Relaxed surfaces of Sc2TeO6 (P321)

Miller indices refer to the conventional cell with roughly a = 8.7 Å, c = 4.8 Å. A slab's termination, or an adsorbate's site, needn't be the most stable one. Unless it was free, the lattice is the bulk crystal's, which may come from another functional.

A (11-20) slab (54 O, 18 Sc and 9 Te atoms), relaxed in r2SCAN+rVV10 with the first 27 atoms held:
81
Lattice="4.7938 0 0 0 15.1411 0 0 0 27.0716" pbc="T T F"
Sc 0 4.761 11.821
Sc 0 10.38 11.821
O 3.482 3.174 11.991
O 1.312 11.967 11.991
O 1.33 1.687 12.085
O 1.055 6.661 12.133
O 3.739 8.48 12.133
O 3.463 13.454 12.085
Sc 0 0 12.317
O 3.739 5.981 13.311
O 1.055 9.16 13.311
Te 2.405 2.524 13.443
O 1.33 4.118 13.398
Te 0 7.571 13.443
O 3.463 11.023 13.398
Te 2.389 12.618 13.443
O 3.482 0.941 13.606
O 1.312 14.2 13.606
O 3.482 3.456 14.732
Sc 2.397 5.351 14.725
Sc 2.397 9.79 14.725
O 1.312 11.685 14.732
O 1.33 1.765 14.847
O 3.463 13.376 14.847
O 1.055 6.891 14.885
O 3.739 8.251 14.885
Sc 2.397 0 15.251
O 1.435 4.396 7.545
O 3.359 10.746 7.545
O 3.973 1.157 7.703
O 0.82 13.984 7.703
O 3.595 5.996 7.793
O 1.199 9.145 7.793
Sc 0.224 2.901 8.064
Sc 4.57 12.24 8.064
Sc 0 7.571 8.182
Te 0 0 8.93
O 1.297 1.455 8.975
Te 2.432 5.112 8.972
Te 2.361 10.029 8.972
O 3.497 13.686 8.975
O 3.482 3.511 9.118
O 1.312 11.63 9.118
O 1.324 6.643 9.298
O 3.47 8.498 9.298
O 1.243 4.076 10.2
O 3.55 11.065 10.2
Sc 2.459 2.214 10.401
Sc 2.334 12.927 10.401
O 3.85 0.77 10.469
O 3.421 5.789 10.517
O 1.373 9.352 10.517
O 0.944 14.372 10.469
Sc 2.397 7.571 10.923
Sc 0.052 2.822 16.135
Sc 4.742 12.319 16.135
O 1.385 4.372 16.396
O 3.409 10.769 16.396
O 3.448 5.922 16.456
O 1.346 9.219 16.456
O 3.705 0.926 16.563
O 1.089 14.215 16.563
Sc 0 7.571 16.688
O 1.049 1.578 17.617
O 3.745 13.563 17.617
O 3.659 3.496 17.671
O 1.135 11.645 17.671
Te 0 0 17.894
Te 2.471 5.019 17.872
Te 2.323 10.122 17.872
O 1.275 6.579 18.006
O 3.518 8.562 18.006
Sc 2.55 2.188 18.713
Sc 2.243 12.953 18.713
O 1.643 3.938 19.169
O 3.478 5.932 19.193
O 1.315 9.209 19.193
O 3.151 11.203 19.169
O 3.706 0.693 19.259
O 1.088 14.448 19.259
Sc 2.397 7.571 19.355

A (11-20) slab (90 O, 30 Sc and 15 Te atoms), relaxed in r2SCAN+rVV10 with the first 54 atoms held:
135
Lattice="4.7938 0 0 0 15.1411 0 0 0 35.8134" pbc="T T F"
O 3.482 0.941 13.606
O 1.312 14.2 13.606
O 3.482 3.456 14.732
Sc 2.397 5.351 14.725
Sc 2.397 9.79 14.725
O 1.312 11.685 14.732
O 1.33 1.765 14.847
O 3.463 13.376 14.847
O 1.055 6.891 14.885
O 3.739 8.251 14.885
Sc 2.397 0 15.251
Sc 0 2.81 16.192
Sc 0 12.331 16.192
O 1.312 4.397 16.362
O 3.482 10.744 16.362
O 3.739 0.909 16.504
O 3.463 5.884 16.456
O 1.33 9.257 16.456
O 1.055 14.232 16.504
Sc 0 7.571 16.688
O 1.055 1.589 17.682
O 3.739 13.552 17.682
Te 0 0 17.814
O 3.463 3.452 17.768
Te 2.389 5.047 17.814
Te 2.405 10.094 17.814
O 1.33 11.689 17.768
O 1.312 6.63 17.977
O 3.482 8.511 17.977
Sc 2.397 2.22 19.096
O 1.312 4.114 19.103
O 3.482 11.027 19.103
Sc 2.397 12.921 19.096
O 3.463 5.805 19.218
O 1.33 9.336 19.218
O 3.739 0.68 19.256
O 1.055 14.461 19.256
Sc 2.397 7.571 19.622
Sc 0 4.761 20.563
Sc 0 10.38 20.563
O 3.482 3.174 20.733
O 1.312 11.967 20.733
O 1.33 1.687 20.826
O 3.463 13.454 20.826
O 1.055 6.661 20.875
O 3.739 8.48 20.875
Sc 0 0 21.058
O 1.33 4.118 22.139
O 3.739 5.981 22.053
O 1.055 9.16 22.053
O 3.463 11.023 22.139
Te 2.405 2.524 22.185
Te 0 7.571 22.185
Te 2.389 12.618 22.185
O 1.427 4.422 7.518
O 3.367 10.719 7.518
O 4.008 1.182 7.688
O 0.785 13.959 7.688
O 3.589 6.017 7.761
O 1.205 9.125 7.761
Sc 0.27 2.908 8.105
Sc 4.524 12.233 8.105
Sc 0 7.571 8.178
Te 0 0 8.91
Te 2.436 5.127 8.938
Te 2.358 10.014 8.938
O 1.329 1.428 8.995
O 3.465 13.714 8.995
O 3.481 3.526 9.094
O 1.313 11.615 9.094
O 1.32 6.643 9.304
O 3.474 8.498 9.304
O 1.237 4.059 10.147
O 3.556 11.082 10.147
Sc 2.478 2.237 10.415
Sc 2.316 12.904 10.415
O 3.876 0.803 10.451
O 3.417 5.797 10.491
O 1.376 9.345 10.491
O 0.918 14.338 10.451
Sc 2.397 7.571 10.947
Sc 0.015 4.768 11.756
Sc 4.779 10.373 11.756
O 3.498 3.21 12.019
O 1.296 11.931 12.019
O 1.355 1.682 12.082
O 1.038 6.643 12.138
O 3.756 8.498 12.138
O 3.439 13.46 12.082
Sc 0 0 12.241
O 3.722 5.996 13.296
O 1.071 9.145 13.296
O 1.338 4.12 13.372
Te 0 7.571 13.449
O 3.456 11.021 13.372
Te 2.409 2.522 13.454
Te 2.385 12.619 13.454
O 3.489 0.942 22.365
O 1.305 14.199 22.365
O 3.487 3.461 23.457
Sc 2.408 5.354 23.498
Sc 2.386 9.787 23.498
O 1.307 11.68 23.457
O 1.341 1.743 23.575
O 1.048 6.881 23.632
O 3.745 8.26 23.632
O 3.453 13.399 23.575
Sc 2.397 0 24.032
Sc 0.059 2.819 24.86
Sc 4.735 12.322 24.86
O 1.397 4.362 25.147
O 3.397 10.779 25.147
O 3.451 5.93 25.215
O 1.343 9.211 25.215
O 3.698 0.943 25.335
O 1.095 14.198 25.335
Sc 0 7.571 25.432
O 1.055 1.568 26.351
O 3.68 3.509 26.404
O 1.113 11.632 26.404
O 3.739 13.573 26.351
Te 2.478 5.016 26.628
Te 2.316 10.125 26.628
Te 0 0 26.656
O 1.276 6.572 26.757
O 3.518 8.569 26.757
Sc 2.574 2.181 27.424
Sc 2.219 12.96 27.424
O 1.66 3.919 27.915
O 3.134 11.222 27.915
O 3.708 0.692 28.019
O 3.479 5.932 27.952
O 1.315 9.209 27.952
O 1.086 14.449 28.019
Sc 2.397 7.571 28.104
